Relaxed structures from a DFT study of an N vacancy near the interface of pseudomorphic Al0.25Ga0.75N on GaN(0001)

They can include metastable forms and reference structures, such as a clean host or a free molecule. Learned potentials proposed many of the starting structures, and made any amorphous part.

A periodic cell (Al20Ga140N159, charge -1), relaxed in HSE06:
319
Lattice="12.7344 0 0 0 11.0283 0 0 0 25.7721" pbc="T T T"
N 3.194 1.84 0.658
N 6.381 1.848 0.71
N 9.566 1.848 0.672
N 0.012 1.85 0.707
N 1.607 4.607 0.702
N 4.8 4.606 0.699
N 7.978 4.603 0.713
N 11.159 4.604 0.707
N 0.006 7.367 0.66
N 3.202 7.372 0.7
N 6.385 7.362 0.665
N 9.567 7.363 0.714
N 1.603 10.121 0.711
N 4.787 10.118 0.71
N 7.975 10.116 0.714
N 11.152 10.121 0.717
Ga 1.604 0.935 1.346
Ga 4.783 0.932 1.339
Ga 7.978 0.93 1.343
Ga 0.016 3.687 1.346
Ga 3.207 3.676 1.317
Ga 6.386 3.685 1.349
Ga 9.572 3.681 1.35
Ga 4.795 6.448 1.331
Ga 7.971 6.445 1.343
Ga 11.162 6.441 1.346
Ga 1.601 6.458 1.318
Ga 0.012 9.196 1.344
Ga 6.38 9.194 1.341
Ga 11.155 0.935 1.352
Ga 3.194 9.206 1.352
Ga 9.565 9.197 1.36
N 1.598 0.942 3.3
N 4.79 0.933 3.291
N 7.978 0.927 3.296
N 11.166 0.941 3.307
N 0.033 3.697 3.286
N 3.227 3.676 3.257
N 6.397 3.686 3.296
N 9.586 3.686 3.304
N 7.98 6.445 3.297
N 11.166 6.434 3.3
N 1.609 6.476 3.258
N 4.796 6.45 3.283
N 0.014 9.205 3.297
N 3.194 9.218 3.3
N 6.382 9.199 3.294
N 9.57 9.195 3.31
Ga 6.383 1.848 3.936
Ga 9.568 1.848 3.948
Ga 3.195 1.851 3.935
Ga 1.643 4.628 3.867
Ga 4.802 4.609 3.922
Ga 7.99 4.604 3.939
Ga 0.015 7.365 3.938
Ga 3.203 7.375 3.924
Ga 6.388 7.362 3.938
Ga 1.599 10.135 3.949
Ga 4.791 10.125 3.937
Ga 7.976 10.116 3.941
Ga 11.16 10.127 3.945
Ga 0.018 1.88 3.973
Ga 11.189 4.596 3.97
Ga 9.579 7.353 3.951
N 1.722 4.676 5.764
N 3.186 1.849 5.885
N 6.378 1.845 5.889
N 9.556 1.84 5.893
N 0.007 1.915 5.933
N 4.827 4.615 5.87
N 7.996 4.599 5.888
N 11.214 4.573 5.929
N 9.587 7.341 5.907
N 0.01 7.363 5.888
N 3.22 7.401 5.873
N 6.394 7.362 5.888
N 1.59 10.147 5.906
N 4.791 10.129 5.888
N 7.976 10.107 5.894
N 11.154 10.126 5.894
Ga 4.776 0.937 6.529
Ga 7.967 0.919 6.533
Ga 11.158 0.943 6.545
Ga 3.229 3.699 6.491
Ga 6.399 3.686 6.528
Ga 9.591 3.676 6.542
Ga 7.982 6.433 6.533
Ga 1.631 6.471 6.492
Ga 4.792 6.45 6.517
Ga 0.005 9.199 6.536
Ga 3.188 9.228 6.532
Ga 6.375 9.198 6.529
Ga 9.571 9.184 6.538
Ga 1.569 0.97 6.568
Ga 0.191 3.795 6.646
Ga 11.179 6.397 6.569
N 3.219 3.679 8.443
N 1.617 6.484 8.444
N 4.737 0.926 8.482
N 7.916 0.887 8.486
N 11.067 0.855 8.483
N 1.472 1.013 8.522
N 9.479 3.638 8.48
N 6.351 3.673 8.483
N 11.176 6.286 8.524
N 4.774 6.449 8.472
N 7.954 6.418 8.486
N 9.543 9.126 8.494
N 3.155 9.236 8.488
N 6.349 9.186 8.483
N 12.715 9.17 8.489
Ga 1.506 4.558 8.843
Ga 6.336 1.833 9.114
Ga 9.506 1.808 9.118
Ga 3.128 1.858 9.104
Ga 4.762 4.607 9.107
Ga 7.941 4.583 9.123
Ga 6.368 7.349 9.113
Ga 9.581 7.27 9.124
Ga 12.73 7.311 9.107
Ga 3.179 7.377 9.107
Ga 4.76 10.122 9.118
Ga 7.953 10.078 9.118
Ga 11.122 10.076 9.125
Ga 1.538 10.162 9.118
Ga 12.507 1.996 9.201
Ga 11.183 4.314 9.198
N 1.528 4.563 10.943
N 3.157 1.828 11.064
N 6.342 1.826 11.076
N 9.52 1.819 11.084
N 4.744 4.592 11.068
N 7.931 4.582 11.086
N 3.166 7.339 11.066
N 6.352 7.343 11.071
N 9.533 7.331 11.083
N 12.713 7.34 11.067
N 1.57 10.1 11.077
N 4.76 10.103 11.078
N 7.939 10.095 11.079
N 11.121 10.088 11.087
N 12.704 1.793 11.165
N 11.091 4.589 11.161
Ga 1.572 0.905 11.717
Ga 4.745 0.917 11.705
Ga 7.933 0.906 11.712
Ga 11.105 0.894 11.737
Ga 3.124 3.677 11.651
Ga 6.333 3.667 11.697
Ga 9.513 3.654 11.736
Ga 12.705 3.658 11.696
Ga 1.564 6.389 11.651
Ga 4.757 6.427 11.702
Ga 7.94 6.419 11.713
Ga 11.126 6.422 11.718
Ga 3.16 9.178 11.69
Ga 6.347 9.178 11.71
Ga 9.53 9.169 11.7
Ga 12.719 9.172 11.707
N 3.155 3.638 13.64
N 1.546 6.431 13.64
N 3.167 9.18 13.645
N 1.611 0.923 13.687
N 4.726 0.929 13.672
N 7.966 0.924 13.68
N 11.084 0.919 13.7
N 9.522 3.625 13.7
N 6.343 3.667 13.65
N 12.721 3.669 13.66
N 4.79 6.443 13.668
N 7.911 6.441 13.679
N 11.156 6.448 13.689
N 6.349 9.146 13.675
N 12.72 9.145 13.676
N 9.531 9.178 13.655
Al 3.165 1.837 14.262
Ga 6.346 1.831 14.285
Al 9.527 1.824 14.288
Ga 12.718 1.829 14.278
Ga 1.573 4.586 14.28
Ga 4.748 4.584 14.27
Ga 7.933 4.585 14.292
Ga 11.127 4.585 14.28
Ga 3.161 7.34 14.268
Al 6.349 7.343 14.271
Ga 9.535 7.344 14.291
Al 12.725 7.339 14.263
Ga 1.579 10.098 14.286
Ga 4.754 10.101 14.281
Ga 7.943 10.098 14.288
Ga 11.125 10.091 14.292
N 3.173 1.838 16.165
N 9.535 1.829 16.183
N 6.354 1.867 16.247
N 12.722 1.866 16.246
N 1.552 4.573 16.244
N 4.79 4.572 16.236
N 11.16 4.571 16.247
N 6.354 7.347 16.17
N 12.728 7.344 16.166
N 3.171 7.38 16.235
N 1.612 10.085 16.247
N 4.733 10.087 16.243
N 7.977 10.085 16.249
N 7.913 4.573 16.252
N 9.538 7.381 16.252
N 11.101 10.081 16.253
Ga 1.588 0.919 16.839
Ga 4.755 0.919 16.842
Ga 7.951 0.916 16.85
Ga 11.126 0.915 16.845
Ga 3.172 3.664 16.843
Al 6.352 3.671 16.84
Ga 9.538 3.663 16.845
Al 12.723 3.67 16.836
Ga 1.576 6.431 16.843
Ga 4.769 6.431 16.838
Ga 7.939 6.432 16.847
Ga 11.141 6.431 16.841
Al 3.173 9.183 16.837
Ga 6.354 9.177 16.844
Al 9.539 9.184 16.846
Ga 12.726 9.173 16.844
N 6.359 3.674 18.735
N 12.729 3.674 18.734
N 3.179 9.187 18.733
N 9.544 9.188 18.74
N 1.62 0.936 18.802
N 4.737 0.935 18.803
N 7.984 0.935 18.809
N 11.105 0.935 18.806
N 3.178 3.637 18.804
N 9.544 3.637 18.806
N 1.555 6.45 18.804
N 4.802 6.45 18.8
N 7.92 6.45 18.807
N 11.171 6.451 18.804
N 12.729 9.15 18.805
N 6.361 9.151 18.805
Al 3.179 1.837 19.404
Ga 6.361 1.844 19.407
Al 9.546 1.836 19.406
Ga 12.73 1.844 19.404
Ga 1.58 4.59 19.405
Ga 4.776 4.59 19.406
Ga 7.947 4.589 19.406
Ga 11.144 4.59 19.405
Ga 3.179 7.358 19.405
Al 6.362 7.351 19.405
Ga 9.546 7.358 19.407
Al 12.73 7.351 19.405
Ga 1.594 10.104 19.403
Ga 4.763 10.104 19.405
Ga 7.96 10.103 19.41
Ga 11.131 10.103 19.407
N 3.185 1.84 21.294
N 9.552 1.84 21.297
N 0.001 7.355 21.296
N 6.369 7.354 21.296
N 0 1.877 21.364
N 6.369 1.877 21.366
N 1.561 4.579 21.364
N 4.809 4.579 21.365
N 7.928 4.579 21.366
N 11.176 4.578 21.364
N 3.185 7.392 21.364
N 9.552 7.392 21.366
N 1.625 10.093 21.363
N 4.744 10.093 21.364
N 7.992 10.092 21.369
N 11.111 10.092 21.367
Ga 1.6 0.925 21.967
Ga 4.77 0.925 21.969
Ga 7.969 0.926 21.972
Ga 11.136 0.925 21.971
Al 0.001 3.678 21.969
Ga 3.185 3.67 21.968
Al 6.37 3.678 21.97
Ga 9.553 3.669 21.97
Ga 1.586 6.441 21.968
Ga 4.785 6.441 21.968
Ga 7.954 6.439 21.97
Ga 11.151 6.439 21.969
Ga 0.001 9.185 21.97
Al 3.185 9.194 21.969
Ga 6.369 9.184 21.971
Al 9.553 9.192 21.973
N 1.632 0.945 23.922
N 4.75 0.944 23.924
N 8.002 0.944 23.929
N 11.115 0.945 23.927
N 3.192 3.642 23.923
N 9.559 3.641 23.926
N 0.007 3.682 23.861
N 6.378 3.681 23.862
N 1.564 6.461 23.924
N 4.819 6.461 23.922
N 7.934 6.458 23.927
N 11.183 6.459 23.924
N 0.006 9.159 23.925
N 3.19 9.2 23.861
N 6.375 9.157 23.927
N 9.559 9.196 23.867
Ga 0.007 1.849 24.53
Al 3.191 1.841 24.535
Ga 6.376 1.849 24.532
Al 9.56 1.845 24.546
Ga 1.596 4.599 24.526
Ga 4.792 4.6 24.524
Ga 7.966 4.598 24.534
Ga 11.155 4.599 24.531
Al 0.005 7.361 24.537
Ga 3.194 7.367 24.525
Al 6.378 7.359 24.54
Ga 9.56 7.363 24.535
Ga 1.602 10.115 24.532
Ga 4.779 10.113 24.532
Ga 7.972 10.112 24.535
Ga 11.145 10.114 24.537

A periodic cell (Al20Ga140N159, charge -2, net moment 1 μB), relaxed in HSE06:
319
Lattice="12.7344 0 0 0 11.0283 0 0 0 25.7721" pbc="T T T"
N 0.011 1.85 0.706
N 3.195 1.84 0.657
N 6.381 1.848 0.71
N 9.565 1.848 0.671
N 1.607 4.606 0.702
N 4.799 4.606 0.699
N 7.977 4.603 0.713
N 11.159 4.603 0.706
N 0.006 7.366 0.659
N 3.202 7.372 0.7
N 6.385 7.362 0.665
N 9.567 7.362 0.714
N 1.603 10.121 0.71
N 4.787 10.118 0.709
N 7.975 10.116 0.714
N 11.152 10.12 0.716
Ga 1.605 0.935 1.345
Ga 4.783 0.932 1.339
Ga 7.978 0.93 1.343
Ga 0.015 3.686 1.346
Ga 3.207 3.676 1.317
Ga 9.572 3.681 1.35
Ga 4.795 6.447 1.332
Ga 7.971 6.445 1.344
Ga 11.162 6.44 1.346
Ga 1.601 6.457 1.318
Ga 0.011 9.196 1.344
Ga 6.38 9.194 1.341
Ga 11.154 0.935 1.351
Ga 6.386 3.685 1.35
Ga 3.194 9.206 1.352
Ga 9.565 9.197 1.36
N 1.599 0.941 3.299
N 4.789 0.932 3.292
N 7.978 0.927 3.297
N 11.165 0.939 3.306
N 0.033 3.695 3.286
N 3.227 3.676 3.257
N 6.397 3.685 3.297
N 9.586 3.686 3.304
N 4.796 6.449 3.284
N 7.98 6.444 3.297
N 11.166 6.433 3.3
N 1.61 6.475 3.258
N 0.014 9.204 3.297
N 3.194 9.217 3.3
N 6.382 9.198 3.295
N 9.57 9.194 3.31
Ga 6.383 1.847 3.937
Ga 9.568 1.848 3.948
Ga 3.195 1.851 3.936
Ga 1.642 4.627 3.868
Ga 4.802 4.608 3.923
Ga 7.99 4.603 3.94
Ga 0.015 7.364 3.939
Ga 3.203 7.375 3.924
Ga 6.388 7.361 3.938
Ga 1.599 10.135 3.949
Ga 4.791 10.124 3.937
Ga 7.976 10.115 3.942
Ga 11.16 10.126 3.945
Ga 0.018 1.877 3.97
Ga 11.188 4.595 3.97
Ga 9.579 7.352 3.952
N 1.72 4.675 5.764
N 3.185 1.849 5.886
N 6.377 1.844 5.89
N 9.556 1.84 5.894
N 0.006 1.911 5.928
N 4.826 4.614 5.871
N 7.996 4.598 5.889
N 11.214 4.572 5.927
N 9.587 7.339 5.907
N 0.01 7.362 5.889
N 3.219 7.4 5.873
N 6.393 7.361 5.889
N 1.59 10.146 5.907
N 4.79 10.128 5.889
N 7.975 10.106 5.895
N 11.154 10.124 5.894
Ga 4.775 0.936 6.529
Ga 7.966 0.918 6.533
Ga 11.158 0.942 6.544
Ga 3.226 3.699 6.492
Ga 6.398 3.685 6.529
Ga 9.592 3.676 6.543
Ga 4.792 6.45 6.518
Ga 7.982 6.432 6.533
Ga 1.63 6.469 6.493
Ga 0.004 9.198 6.536
Ga 3.187 9.227 6.532
Ga 6.375 9.198 6.529
Ga 9.571 9.182 6.538
Ga 1.567 0.969 6.567
Ga 0.189 3.788 6.646
Ga 11.178 6.395 6.569
N 3.216 3.681 8.445
N 1.618 6.483 8.444
N 4.736 0.927 8.483
N 7.917 0.887 8.487
N 11.067 0.855 8.483
N 1.47 1.013 8.523
N 9.483 3.639 8.482
N 6.352 3.673 8.484
N 11.176 6.285 8.525
N 4.774 6.449 8.473
N 7.955 6.417 8.487
N 9.543 9.125 8.495
N 3.155 9.237 8.489
N 6.349 9.186 8.484
N 12.715 9.17 8.489
Ga 1.499 4.558 8.847
Ga 6.336 1.833 9.114
Ga 9.507 1.808 9.118
Ga 3.127 1.859 9.104
Ga 4.761 4.607 9.107
Ga 7.942 4.582 9.123
Ga 6.368 7.349 9.113
Ga 9.582 7.269 9.124
Ga 12.73 7.31 9.107
Ga 3.179 7.378 9.107
Ga 4.76 10.122 9.118
Ga 7.953 10.078 9.118
Ga 11.123 10.076 9.125
Ga 1.538 10.163 9.118
Ga 12.506 2 9.198
Ga 11.191 4.314 9.202
N 1.53 4.564 10.946
N 3.157 1.829 11.064
N 6.342 1.826 11.076
N 9.52 1.82 11.084
N 4.744 4.593 11.068
N 7.931 4.583 11.086
N 3.166 7.34 11.066
N 6.353 7.343 11.072
N 9.533 7.332 11.083
N 12.714 7.34 11.068
N 1.57 10.101 11.077
N 4.76 10.104 11.078
N 7.939 10.095 11.079
N 11.121 10.089 11.088
N 12.704 1.794 11.164
N 11.091 4.591 11.165
Ga 1.572 0.906 11.716
Ga 4.745 0.918 11.704
Ga 7.933 0.906 11.712
Ga 11.106 0.894 11.736
Ga 3.125 3.678 11.653
Ga 6.333 3.668 11.696
Ga 9.513 3.655 11.737
Ga 12.706 3.659 11.695
Ga 1.565 6.39 11.653
Ga 4.757 6.427 11.702
Ga 7.94 6.42 11.713
Ga 11.127 6.423 11.719
Ga 3.16 9.179 11.69
Ga 6.347 9.178 11.709
Ga 9.531 9.17 11.7
Ga 12.719 9.172 11.707
N 3.156 3.638 13.642
N 1.546 6.432 13.642
N 3.167 9.18 13.645
N 1.611 0.923 13.687
N 4.726 0.93 13.672
N 7.966 0.925 13.68
N 11.084 0.92 13.7
N 9.522 3.625 13.7
N 6.344 3.667 13.65
N 12.722 3.669 13.66
N 4.79 6.443 13.668
N 7.912 6.441 13.68
N 11.157 6.449 13.69
N 6.349 9.147 13.675
N 12.72 9.145 13.676
N 9.531 9.179 13.655
Al 3.165 1.837 14.262
Ga 6.346 1.832 14.285
Al 9.527 1.824 14.287
Ga 12.718 1.83 14.278
Ga 1.573 4.587 14.28
Ga 4.749 4.585 14.27
Ga 7.933 4.585 14.292
Ga 11.127 4.586 14.28
Ga 3.162 7.341 14.268
Al 6.35 7.344 14.271
Ga 9.535 7.345 14.291
Al 12.726 7.34 14.264
Ga 1.579 10.099 14.286
Ga 4.755 10.101 14.281
Ga 7.943 10.098 14.288
Ga 11.125 10.092 14.292
N 3.173 1.838 16.164
N 9.535 1.83 16.183
N 6.354 1.868 16.247
N 12.722 1.867 16.245
N 1.551 4.574 16.244
N 4.791 4.572 16.237
N 11.16 4.572 16.247
N 6.355 7.347 16.169
N 12.728 7.345 16.166
N 3.171 7.381 16.235
N 1.612 10.085 16.247
N 4.733 10.087 16.243
N 7.977 10.085 16.249
N 7.913 4.573 16.252
N 9.538 7.382 16.252
N 11.101 10.082 16.252
Ga 1.589 0.92 16.838
Ga 4.754 0.92 16.841
Ga 7.951 0.917 16.85
Ga 11.126 0.916 16.845
Ga 3.172 3.665 16.843
Al 6.352 3.672 16.84
Ga 9.539 3.663 16.845
Al 12.723 3.671 16.836
Ga 1.576 6.432 16.843
Ga 4.769 6.432 16.838
Ga 7.939 6.433 16.847
Ga 11.141 6.431 16.841
Al 3.173 9.184 16.837
Ga 6.354 9.177 16.844
Al 9.539 9.184 16.845
Ga 12.726 9.174 16.844
N 6.36 3.674 18.735
N 12.729 3.675 18.732
N 3.179 9.187 18.732
N 9.544 9.189 18.739
N 1.62 0.937 18.801
N 4.737 0.936 18.803
N 7.985 0.935 18.808
N 11.105 0.935 18.806
N 3.178 3.637 18.803
N 9.545 3.637 18.806
N 1.555 6.45 18.803
N 4.803 6.45 18.8
N 7.921 6.45 18.806
N 11.171 6.451 18.803
N 6.362 9.151 18.804
N 12.729 9.15 18.805
Al 3.179 1.837 19.403
Ga 6.361 1.845 19.407
Al 9.546 1.837 19.406
Ga 12.73 1.845 19.404
Ga 1.58 4.59 19.404
Ga 4.777 4.59 19.405
Ga 7.947 4.59 19.406
Ga 11.145 4.59 19.404
Ga 3.179 7.359 19.405
Al 6.362 7.351 19.405
Ga 9.547 7.358 19.407
Al 12.73 7.351 19.405
Ga 1.594 10.104 19.403
Ga 4.763 10.104 19.405
Ga 7.96 10.103 19.409
Ga 11.131 10.104 19.407
N 3.185 1.84 21.293
N 9.551 1.84 21.296
N 0.001 7.355 21.295
N 6.369 7.355 21.294
N 0 1.878 21.363
N 6.368 1.878 21.366
N 1.56 4.579 21.364
N 4.81 4.579 21.364
N 7.928 4.579 21.365
N 11.176 4.578 21.364
N 3.185 7.393 21.364
N 9.552 7.392 21.366
N 1.625 10.093 21.362
N 4.744 10.093 21.364
N 7.992 10.092 21.368
N 11.11 10.093 21.366
Ga 1.6 0.926 21.967
Ga 4.769 0.926 21.968
Ga 7.969 0.926 21.972
Ga 11.136 0.926 21.97
Al 0.001 3.678 21.969
Ga 3.185 3.669 21.967
Al 6.37 3.679 21.97
Ga 9.553 3.669 21.97
Ga 1.585 6.441 21.968
Ga 4.785 6.441 21.967
Ga 7.953 6.44 21.97
Ga 11.151 6.44 21.969
Ga 0.001 9.185 21.969
Al 3.185 9.194 21.968
Ga 6.369 9.184 21.971
Al 9.553 9.192 21.973
N 1.633 0.945 23.921
N 4.75 0.944 23.923
N 8.002 0.944 23.928
N 11.114 0.945 23.926
N 3.193 3.642 23.922
N 9.559 3.641 23.925
N 0.007 3.682 23.86
N 6.378 3.681 23.861
N 1.564 6.461 23.923
N 4.82 6.461 23.922
N 7.934 6.458 23.927
N 11.184 6.459 23.923
N 0.006 9.159 23.924
N 3.19 9.2 23.86
N 6.375 9.156 23.926
N 9.559 9.195 23.866
Ga 0.007 1.849 24.53
Al 3.191 1.841 24.535
Ga 6.376 1.849 24.532
Al 9.56 1.845 24.545
Ga 1.596 4.599 24.526
Ga 4.792 4.6 24.524
Ga 7.966 4.598 24.534
Ga 11.155 4.599 24.53
Al 0.005 7.361 24.537
Ga 3.194 7.367 24.525
Al 6.378 7.359 24.54
Ga 9.56 7.363 24.535
Ga 1.603 10.114 24.532
Ga 4.779 10.113 24.532
Ga 7.972 10.112 24.535
Ga 11.145 10.114 24.537
